Relaxed structures from a DFT study of AlCl3 adsorbed on bare β-Mo2N(001)

They can include metastable forms and reference structures, such as a clean host or a free molecule. Learned potentials proposed many of the starting structures, and made any amorphous part.

A slab (64 Mo and 32 N atoms), relaxed in r2SCAN+rVV10 with the first 48 atoms held:
96
Lattice="12.0144 0 0 0 12.0144 0 0 0 23" pbc="T T F"
Mo 3.004 0 5
Mo 9.011 0 5
Mo 0 3.004 5
Mo 6.007 3.004 5
Mo 3.004 6.007 5
Mo 9.011 6.007 5
Mo 0 9.011 5
Mo 6.007 9.011 5
N 4.505 1.502 5.111
N 10.513 1.502 5.111
N 1.502 4.505 5.111
N 7.509 4.505 5.111
N 4.505 7.509 5.111
N 10.513 7.509 5.111
N 1.502 10.513 5.111
N 7.509 10.513 5.111
Mo 0 0 5.221
Mo 6.007 0 5.221
Mo 3.004 3.004 5.221
Mo 9.011 3.004 5.221
Mo 0 6.007 5.221
Mo 6.007 6.007 5.221
Mo 3.004 9.011 5.221
Mo 9.011 9.011 5.221
Mo 1.502 1.502 6.975
Mo 7.509 1.502 6.975
Mo 4.505 4.505 6.975
Mo 10.513 4.505 6.975
Mo 1.502 7.509 6.975
Mo 7.509 7.509 6.975
Mo 4.505 10.513 6.975
Mo 10.513 10.513 6.975
N 3.004 0 7.085
N 9.011 0 7.085
N 0 3.004 7.085
N 6.007 3.004 7.085
N 3.004 6.007 7.085
N 9.011 6.007 7.085
N 0 9.011 7.085
N 6.007 9.011 7.085
Mo 4.505 1.502 7.196
Mo 10.513 1.502 7.196
Mo 1.502 4.505 7.196
Mo 7.509 4.505 7.196
Mo 4.505 7.509 7.196
Mo 10.513 7.509 7.196
Mo 1.502 10.513 7.196
Mo 7.509 10.513 7.196
N 1.502 1.502 9.079
N 7.509 1.502 9.079
N 4.505 4.506 9.079
N 10.513 4.505 9.079
N 1.501 7.509 9.079
N 7.509 7.509 9.08
N 4.505 10.513 9.08
N 10.513 10.513 9.079
Mo 0 0 9.186
Mo 6.007 -0.001 9.186
Mo 3.003 3.003 9.186
Mo 9.01 3.004 9.186
Mo -0.001 6.007 9.186
Mo 6.006 6.007 9.185
Mo 3.003 9.01 9.185
Mo 9.01 9.011 9.185
Mo 3.004 0.002 9.309
Mo 9.009 -0.001 9.309
Mo 0.001 3.005 9.309
Mo 6.007 3.004 9.309
Mo 3.004 6.008 9.309
Mo 9.012 6.008 9.309
Mo -0.001 9.01 9.308
Mo 6.009 9.013 9.309
Mo 4.505 1.503 10.974
Mo 10.513 1.502 10.972
Mo 1.502 4.506 10.974
Mo 7.509 4.506 10.972
Mo 4.506 7.51 10.972
Mo 10.513 7.509 10.974
Mo 1.502 10.513 10.972
Mo 7.509 10.513 10.973
Mo 1.5 1.503 11.069
Mo 7.509 1.503 11.069
Mo 4.506 4.506 11.069
Mo 10.514 4.504 11.069
Mo 1.503 7.51 11.069
Mo 7.51 7.509 11.069
Mo 4.505 10.514 11.069
Mo 10.514 10.512 11.069
N 0 0 11.367
N 6.008 0.001 11.367
N 3.004 3.005 11.368
N 9.011 3.004 11.368
N 0.001 6.008 11.368
N 6.008 6.009 11.367
N 3.005 9.012 11.367
N 9.011 9.011 11.367

A slab (1 Al, 3 Cl, 64 Mo and 32 N atoms), relaxed in rev-vdW-DF2 with the first 48 atoms held:
100
Lattice="12.0456 0 0 0 12.0456 0 0 0 27.0702" pbc="T T F"
Mo 3.012 0 5.013
Mo 9.034 0 5.013
Mo 0 3.012 5.013
Mo 6.023 3.012 5.013
Mo 3.012 6.023 5.013
Mo 9.034 6.023 5.013
Mo 0 9.034 5.013
Mo 6.023 9.034 5.013
N 4.517 1.506 5.124
N 10.54 1.506 5.124
N 1.506 4.517 5.124
N 7.529 4.517 5.124
N 4.517 7.529 5.124
N 10.54 7.529 5.124
N 1.506 10.54 5.124
N 7.529 10.54 5.124
Mo 0 0 5.235
Mo 6.023 0 5.235
Mo 3.012 3.012 5.235
Mo 9.034 3.012 5.235
Mo 0 6.023 5.235
Mo 6.023 6.023 5.235
Mo 3.012 9.034 5.235
Mo 9.034 9.034 5.235
Mo 1.506 1.506 6.993
Mo 7.529 1.506 6.993
Mo 4.517 4.517 6.993
Mo 10.54 4.517 6.993
Mo 1.506 7.529 6.993
Mo 7.529 7.529 6.993
Mo 4.517 10.54 6.993
Mo 10.54 10.54 6.993
N 3.012 0 7.103
N 9.034 0 7.103
N 0 3.012 7.103
N 6.023 3.012 7.103
N 3.012 6.023 7.103
N 9.034 6.023 7.103
N 0 9.034 7.103
N 6.023 9.034 7.103
Mo 4.517 1.506 7.215
Mo 10.54 1.506 7.215
Mo 1.506 4.517 7.215
Mo 7.529 4.517 7.215
Mo 4.517 7.529 7.215
Mo 10.54 7.529 7.215
Mo 1.506 10.54 7.215
Mo 7.529 10.54 7.215
N 1.508 1.507 9.079
N 7.533 1.51 9.102
N 4.509 4.514 9.096
N 10.541 4.52 9.08
N 1.502 7.521 9.096
N 7.526 7.527 9.109
N 4.516 10.537 9.11
N 10.544 10.546 9.102
Mo 0.016 0.021 9.191
Mo 2.993 2.995 9.186
Mo 9.054 3.028 9.191
Mo 6.015 6.019 9.211
Mo 12.029 6.004 9.186
Mo 3.007 9.027 9.211
Mo 9.031 9.044 9.207
Mo 6.032 12.042 9.207
Mo 3.013 -0.001 9.33
Mo 6.021 3.01 9.319
Mo 12.033 2.999 9.326
Mo 3.027 6.038 9.313
Mo 9.033 6.024 9.33
Mo 6.021 9.032 9.329
Mo 12.044 9.031 9.319
Mo 9.017 12.029 9.316
Mo 4.533 1.509 10.999
Mo 10.543 1.508 11.032
Mo 7.516 4.515 10.998
Mo 4.525 7.537 10.997
Mo 10.543 7.545 10.999
Mo 1.504 10.528 10.997
Mo 7.528 10.54 11.008
Mo 7.49 1.468 11.093
Mo 4.566 4.546 11.088
Mo 1.541 4.552 11.057
Mo 7.541 7.515 11.1
Mo 1.534 7.579 11.088
Mo 10.502 10.501 11.093
Mo 4.503 10.554 11.101
Mo 1.444 1.498 11.16
Mo 10.532 4.456 11.161
N 3.072 2.992 11.284
N 8.977 2.982 11.311
N 12.026 6.085 11.284
N 12.015 11.989 11.311
N 6.032 6.041 11.408
N 3.029 9.044 11.408
N 9.007 9.027 11.403
N 6.016 12.019 11.403
Al 0.173 3.185 12.918
Cl 1.737 4.748 13.579
Cl 1.228 1.429 13.808
Cl 10.463 4.242 13.808

A slab (1 Al, 3 Cl, 64 Mo and 32 N atoms), relaxed in vdW-DF2 with the first 48 atoms held:
100
Lattice="12.3616 0 0 0 12.3616 0 0 0 27.7803" pbc="T T F"
Mo 3.091 0 5.144
Mo 9.271 0 5.144
Mo 0 3.091 5.144
Mo 6.181 3.091 5.144
Mo 3.091 6.181 5.144
Mo 9.271 6.181 5.144
Mo 0 9.271 5.144
Mo 6.181 9.271 5.144
N 4.635 1.545 5.259
N 10.817 1.545 5.259
N 1.545 4.635 5.259
N 7.726 4.635 5.259
N 4.635 7.726 5.259
N 10.817 7.726 5.259
N 1.545 10.817 5.259
N 7.726 10.817 5.259
Mo 0 0 5.372
Mo 6.181 0 5.372
Mo 3.091 3.091 5.372
Mo 9.271 3.091 5.372
Mo 0 6.181 5.372
Mo 6.181 6.181 5.372
Mo 3.091 9.271 5.372
Mo 9.271 9.271 5.372
Mo 1.545 1.545 7.177
Mo 7.726 1.545 7.177
Mo 4.635 4.635 7.177
Mo 10.817 4.635 7.177
Mo 1.545 7.726 7.177
Mo 7.726 7.726 7.177
Mo 4.635 10.817 7.177
Mo 10.817 10.817 7.177
N 3.091 0 7.29
N 9.271 0 7.29
N 0 3.091 7.29
N 6.181 3.091 7.29
N 3.091 6.181 7.29
N 9.271 6.181 7.29
N 0 9.271 7.29
N 6.181 9.271 7.29
Mo 4.635 1.545 7.404
Mo 10.817 1.545 7.404
Mo 1.545 4.635 7.404
Mo 7.726 4.635 7.404
Mo 4.635 7.726 7.404
Mo 10.817 7.726 7.404
Mo 1.545 10.817 7.404
Mo 7.726 10.817 7.404
N 1.555 1.552 9.334
N 4.625 4.63 9.344
N 10.822 4.646 9.334
N 1.539 7.716 9.344
N 7.739 1.556 9.361
Mo 3.069 3.075 9.422
Mo 12.345 6.16 9.422
N 7.723 7.723 9.369
N 4.632 10.813 9.369
N 10.826 10.83 9.361
Mo 0.027 0.032 9.457
Mo 9.303 3.118 9.457
Mo 6.169 6.172 9.463
Mo 3.081 9.26 9.463
Mo 9.267 9.28 9.46
Mo 6.189 12.358 9.46
Mo 6.176 3.085 9.606
Mo 12.338 3.067 9.602
Mo 3.122 6.213 9.595
Mo 9.266 6.179 9.624
Mo 6.18 9.271 9.62
Mo 12.355 9.266 9.606
Mo 9.235 12.326 9.605
Mo 3.089 12.357 9.625
Mo 10.799 1.528 11.33
Mo 4.64 1.564 11.305
Mo 7.717 4.629 11.306
Mo 4.649 7.74 11.303
Mo 10.835 7.73 11.306
Mo 1.538 10.807 11.306
Mo 7.725 10.816 11.315
Mo 7.658 1.489 11.405
Mo 1.58 4.67 11.36
Mo 4.703 4.7 11.391
Mo 7.752 7.709 11.414
Mo 1.609 7.794 11.391
Mo 10.759 10.748 11.405
Mo 4.618 10.844 11.414
Mo 1.422 1.525 11.469
Mo 10.796 4.513 11.47
N 9.188 3.033 11.63
N 3.159 3.071 11.554
N 12.342 6.251 11.554
N 12.304 12.278 11.63
N 6.204 6.213 11.724
N 3.122 9.295 11.725
N 9.234 9.253 11.723
N 6.163 12.325 11.723
Al 0.243 3.334 13.343
Cl 1.804 4.895 14.003
Cl 1.159 1.5 14.242
Cl 10.77 4.252 14.242
